Relaxed surfaces of TiNb5C5 (Cm)

Miller indices refer to the conventional cell with roughly a = 5.4 Å, b = 9.3 Å, c = 5.4 Å, beta = 109.7°. A slab's termination, or an adsorbate's site, needn't be the most stable one. Unless it was free, the lattice is the bulk crystal's, which may come from another functional.

A (131) slab (25 C, 25 Nb and 5 Ti atoms), relaxed in PBEsol with the first 11 atoms held:
55
Lattice="6.9784 0 0 2.8136 8.4114 0 0 0 23.7848" pbc="T T F"
Nb 3.216 6.032 11.802
Ti 5.903 0.275 11.896
C 3.877 1.105 11.898
Nb 1.837 1.753 11.863
Nb 4.48 3.27 11.933
C 2.471 3.914 11.916
Nb 7.392 4.722 11.897
C 5.273 5.314 11.861
C 8.063 6.734 11.895
C 3.843 8.132 11.905
Nb 5.926 7.399 11.983
C 3.826 1.154 7.383
C 6.683 2.535 7.446
C 5.249 5.313 7.421
C 8.094 6.692 7.36
C 3.898 8.134 7.459
Nb 5.902 0.394 7.596
Ti 1.737 1.661 7.614
Nb 4.645 3.167 7.582
Nb 7.241 4.705 7.597
Nb 3.257 6.151 7.624
Nb 6.014 7.444 7.591
Nb 6.685 2.522 9.625
C 5.952 0.415 9.719
Nb 3.881 1.175 9.719
C 1.771 1.81 9.673
C 4.574 3.221 9.685
C 7.319 4.628 9.687
Ti 5.236 5.206 9.73
C 3.194 6.022 9.693
Nb 8.087 6.694 9.673
Nb 2.441 3.893 9.766
Nb 3.813 8.177 9.756
Nb 3.886 1.117 14.016
Nb 5.321 5.281 14.042
C 5.958 0.407 14.078
C 1.758 1.832 14.107
C 4.524 3.233 14.11
Ti 2.425 3.819 14.066
C 7.373 4.604 14.096
Nb 8.018 6.745 14.118
C 5.974 7.413 14.108
Nb 3.898 8.196 14.072
Nb 6.622 2.5 14.164
Nb 6.051 0.317 16.2
Nb 1.671 1.856 16.211
Nb 4.575 3.367 16.178
Nb 7.411 4.643 16.19
Nb 3.132 6.021 16.207
Ti 5.882 7.278 16.17
C 5.246 5.338 16.332
C 6.628 2.498 16.361
C 2.483 3.894 16.394
C 8.014 6.767 16.41
C 3.904 8.13 16.396

A (10-1) slab (25 C, 25 Nb and 5 Ti atoms), relaxed in PBEsol with the first 11 atoms held:
55
Lattice="6.2502 0 0 0 9.3432 0 0 0 23.9043" pbc="T T F"
Nb 4.693 0 11.825
C 0.02 1.545 11.937
C 3.111 1.526 11.937
Nb 1.526 3.022 11.91
C 0.002 4.672 11.921
Nb 1.526 6.321 11.91
C 0.02 7.799 11.937
C 3.111 7.817 11.937
Nb 4.73 3.03 11.97
Nb 4.73 6.313 11.97
Ti 1.566 0 12.08
C 6.237 1.583 7.42
C 3.121 4.672 7.425
C 6.237 7.76 7.42
C 3.13 1.554 7.473
C 3.13 7.789 7.473
Ti 4.698 0 7.647
Nb 1.622 3.012 7.632
Nb 4.619 3.024 7.616
Nb 1.622 6.332 7.632
Nb 4.619 6.319 7.616
Nb 1.534 0 7.665
Nb 3.125 4.672 9.646
C 4.684 0 9.708
Nb 6.231 1.603 9.715
C 1.547 3.135 9.71
C 4.703 3.113 9.716
C 1.547 6.208 9.71
C 4.703 6.23 9.716
Nb 6.231 7.74 9.715
Nb 3.156 1.598 9.778
Nb 3.156 7.745 9.778
Ti 0 4.672 9.87
Nb 0.008 4.672 14.037
C 1.57 0 14.136
Nb 3.102 1.613 14.095
Nb 3.102 7.731 14.095
Nb 0.025 1.601 14.16
C 1.587 3.114 14.153
C 4.674 3.137 14.161
C 1.587 6.229 14.153
C 4.674 6.206 14.161
Nb 0.025 7.742 14.16
Ti 3.137 4.672 14.257
Nb 1.552 0 16.229
Ti 4.72 0 16.248
Nb 4.633 3.006 16.244
Nb 4.633 6.338 16.244
Nb 1.641 3.036 16.26
Nb 1.641 6.307 16.26
C 3.144 1.553 16.403
C 3.136 4.672 16.434
C 3.144 7.79 16.403
C 0 1.585 16.463
C 0 7.758 16.463

A (021) slab (15 C, 15 Nb and 3 Ti atoms), relaxed in PBEsol with the first 11 atoms held:
33
Lattice="5.4273 0 0 0.8894 6.9215 0 0 0 24.436" pbc="T T F"
Nb 2.607 4.879 10.837
C 1.761 2.963 11.086
Nb 0.76 1.017 11.4
C 0.829 5.907 11.609
Nb 5.321 3.953 11.85
C 4.451 1.916 12.222
Nb 4.503 6.791 12.575
C 3.542 4.814 12.805
Ti 2.769 2.792 13.023
C 1.761 0.878 13.365
Nb 1.789 5.854 13.599
Nb 4.32 1.046 7.511
C 4.358 6.168 7.673
C 2.671 2.128 8.064
Nb 3.525 4.233 8.087
Nb 1.736 0.161 8.533
C 1.774 5.06 8.732
Nb 0.963 3.014 9.101
C 5.346 1.036 9.336
Ti 5.501 5.928 9.57
C 4.489 4.024 9.91
Nb 3.603 2.059 10.178
Nb 5.33 1.748 14.253
C 5.352 6.74 14.526
Nb 4.352 4.803 14.861
C 3.574 2.753 15.087
Nb 2.556 0.802 15.317
C 2.613 5.685 15.696
Nb 1.785 3.659 15.893
Ti 0.901 6.496 16.333
C 0.827 1.67 16.353
C 5.499 4.557 16.78
Nb 4.641 2.763 16.932

A (110) slab (15 C, 15 Nb and 3 Ti atoms), relaxed in PBEsol with the first 11 atoms held:
33
Lattice="5.4025 0 0 -0.9163 5.3452 0 0 0 27.4826" pbc="T T F"
Nb 0.509 1.972 11.874
C 2.226 3.193 12.25
Ti 4.067 4.293 12.689
C 1.289 0.262 12.993
Nb 3.072 1.485 13.45
C 4.912 2.73 13.729
Nb 1.373 3.949 14.025
C 3.136 5.155 14.458
Nb 0.382 1.123 14.804
C 2.22 2.266 15.251
Nb 3.923 3.46 15.609
Nb 3.25 3.364 7.532
C -0.506 4.488 7.792
Ti 2.197 0.41 8.331
C 3.965 1.702 8.406
Nb 0.348 2.884 8.97
C 2.19 4.148 9.202
Nb 4.925 0.04 9.504
C 1.333 1.197 9.978
Nb 3.059 2.538 10.359
C -0.503 3.676 10.763
Nb 1.206 4.845 11.113
Nb 3.217 0.591 16.369
C 4.945 1.777 16.736
Ti 1.381 2.866 17.128
C 3.084 4.216 17.487
Nb 0.43 0.044 17.966
C 2.225 1.306 18.236
Nb 4.094 2.539 18.506
C 0.461 3.702 19.036
Nb 2.231 5.009 19.168
C 4.938 0.925 19.694
Nb 1.199 2.055 19.936

A (13-1) slab (20 C, 20 Nb and 4 Ti atoms), relaxed in PBEsol with the first 16 atoms held:
44
Lattice="6.2502 0 0 1.5573 8.1286 0 0 0 24.8646" pbc="T T F"
C 3.142 0.938 11.143
C 6.232 0.927 11.127
C 6.245 6.377 11.144
C 1.577 3.662 11.163
C 4.668 3.673 11.178
Nb 4.648 1.809 12.336
Nb 1.601 1.764 12.377
Nb 6.25 4.641 12.363
Ti 3.123 4.433 12.509
Nb 1.519 7.334 12.487
Nb 4.723 7.281 12.516
C 1.547 0.044 13.727
C 4.706 0.033 13.712
C 3.124 2.748 13.693
C 1.577 5.437 13.691
C 4.668 5.427 13.676
Ti 1.557 3.688 7.61
Nb 3.103 6.329 7.61
Nb 6.27 6.338 7.577
C 1.553 1.99 8.649
C 3.136 4.508 8.551
C 6.264 4.541 8.62
C 1.527 7.296 8.56
C 4.717 7.266 8.552
Nb 1.575 0.205 9.753
Nb 4.717 5.36 9.843
Nb 3.086 2.85 9.941
Nb 1.561 5.465 9.939
Nb 6.295 2.801 9.97
Ti 6.244 8.052 9.967
Nb 3.125 1.031 14.905
Nb 1.564 3.634 14.935
Nb 3.085 6.301 14.88
Nb 6.285 6.255 14.923
Nb 4.655 3.741 15.031
Ti 6.243 0.748 15.11
C 1.56 7.112 16.219
C 1.568 1.774 16.301
C 4.681 1.809 16.3
C 3.124 4.559 16.262
C 6.216 4.595 16.317
Nb 6.261 2.737 17.249
Nb 3.104 2.728 17.293
Nb 1.566 5.422 17.283

A (010) slab (30 C, 30 Nb and 6 Ti atoms), relaxed in PBEsol with the first 28 atoms held:
66
Lattice="6.2502 0 0 -0.007 8.8695 0 0 0 28.7948" pbc="T T F"
Nb 3.122 2.044 12.062
Ti -0.002 2.299 12.062
C -0.002 4.358 12.062
Nb 6.243 6.479 12.062
Ti 3.12 6.733 12.062
C 3.12 8.792 12.062
C 1.544 2.156 13.606
C 4.704 2.156 13.588
C 1.575 6.59 13.588
C 4.666 6.591 13.606
Nb 4.724 4.346 13.711
Nb 1.52 4.407 13.703
Nb 1.596 8.781 13.711
Nb 4.642 8.841 13.703
Nb 0.038 2.129 15.084
Nb 3.085 2.189 15.091
Nb 3.16 6.564 15.084
Nb 6.206 6.624 15.091
C 3.139 4.373 15.207
C 6.23 4.374 15.189
C 0.011 8.808 15.207
C 3.101 8.808 15.189
Ti 1.563 0.081 16.733
C 1.562 2.14 16.733
Nb 1.557 4.261 16.733
Ti 4.684 4.516 16.733
C 4.684 6.575 16.733
Nb 4.679 8.696 16.733
C 1.562 2.15 7.496
Ti 1.564 0.087 7.601
Nb 1.557 4.222 7.566
C 3.135 4.377 8.817
C -0.004 8.796 8.836
C 0.002 4.384 8.855
C 3.095 8.796 8.881
Nb 0.044 2.113 9.062
Nb 3.069 2.174 9.057
Nb 0.044 6.65 9.084
Nb 3.073 6.567 9.094
Nb 4.729 4.361 10.328
Nb 4.636 8.821 10.349
C 1.542 2.158 10.523
C 4.7 2.155 10.53
Nb 1.534 4.377 10.485
C 1.577 6.593 10.534
C 4.663 6.592 10.481
Nb 1.572 8.808 10.501
Nb 3.1 2.158 18.311
C 3.141 4.373 18.261
C 6.229 4.373 18.313
Nb 3.137 6.589 18.292
C 0.009 8.806 18.264
C 3.098 8.808 18.272
Nb 6.201 6.603 18.444
Nb 0.043 2.142 18.468
Nb 4.638 4.348 19.701
Nb 1.609 4.429 19.711
Nb 1.601 8.763 19.733
Nb 4.626 8.824 19.737
C 1.566 2.164 19.939
C 4.66 6.577 19.914
C 4.7 2.158 19.979
C 1.562 6.577 19.957
Nb 3.122 2.001 21.229
Ti 3.122 6.736 21.193
C 3.12 8.799 21.298

A (15-2) slab (35 C, 35 Nb and 7 Ti atoms), relaxed in PBEsol with the first 33 atoms held:
77
Lattice="8.2764 0 0 1.7997 10.2171 0 0 0 26.6181" pbc="T T F"
Nb 9.289 9.467 11.213
Nb 4.559 0.235 11.338
C 2.717 4.8 11.275
C 8.008 5.828 11.503
Nb 1.475 1.25 11.572
C 5.086 6.804 11.771
Nb 6.863 2.13 11.984
C 2.134 7.803 12.064
Ti 3.765 3.134 12.236
C 7.436 8.765 12.275
Nb 0.858 4.129 12.356
Nb 6.313 5.194 12.744
C 8.018 0.527 12.806
Nb 3.383 6.179 12.869
C 5.032 1.555 13.034
Nb 8.576 7.194 13.103
C 2.111 2.532 13.303
Nb 5.687 8.075 13.515
C 7.434 3.53 13.595
C 4.461 4.493 13.807
Ti 2.589 9.079 13.767
Nb 7.958 10.073 13.887
Nb 3.337 0.922 14.275
C 6.842 6.472 14.338
Nb 0.407 1.907 14.4
Nb 5.6 2.921 14.634
C 3.856 7.5 14.565
C 9.211 8.476 14.834
Nb 2.711 3.802 15.046
C 6.258 9.475 15.127
C 1.485 0.22 15.338
Ti 7.89 4.806 15.298
Nb 4.983 5.8 15.418
Nb 5.663 4.642 7.598
Ti 2.768 5.678 7.838
C 6.744 3.102 8.281
Nb 5.069 7.622 8.301
C 3.871 4.038 8.37
C 1.092 5.131 8.758
C 6.29 6.136 8.922
Nb 2.656 0.41 9.065
C 3.296 7.047 9.224
Ti 7.87 1.571 9.282
Nb 5.046 2.524 9.452
Nb 2.213 3.512 9.664
C 5.638 9.034 9.677
Nb 7.61 4.534 9.763
C 2.676 10.108 9.888
C 6.258 0.853 10.231
Nb 4.488 5.411 10.174
Nb 1.59 6.393 10.445
C 3.296 1.804 10.52
C 8.616 2.835 10.745
Ti 6.732 7.398 10.71
Nb 3.786 8.37 10.807
Nb 2.204 6.9 15.825
C 3.87 2.185 15.883
Nb 7.526 7.866 15.928
C 0.884 3.278 16.104
Nb 4.414 8.868 16.172
C 6.224 4.203 16.393
Nb 9.789 9.847 16.47
C 3.309 5.185 16.732
Ti 4.849 0.496 16.865
C 8.618 6.208 16.95
Nb 1.978 1.535 16.97
Nb 7.425 2.516 17.182
Nb 4.582 3.465 17.357
C 2.704 8.19 17.417
Nb 1.529 4.629 17.558
C 7.953 9.138 17.704
C 4.906 10.141 17.877
C 0.32 1.031 18.278
C 5.701 1.914 18.328
Nb 9.174 7.623 18.337
Nb 3.227 9.582 18.818
Nb 6.772 0.388 19.029
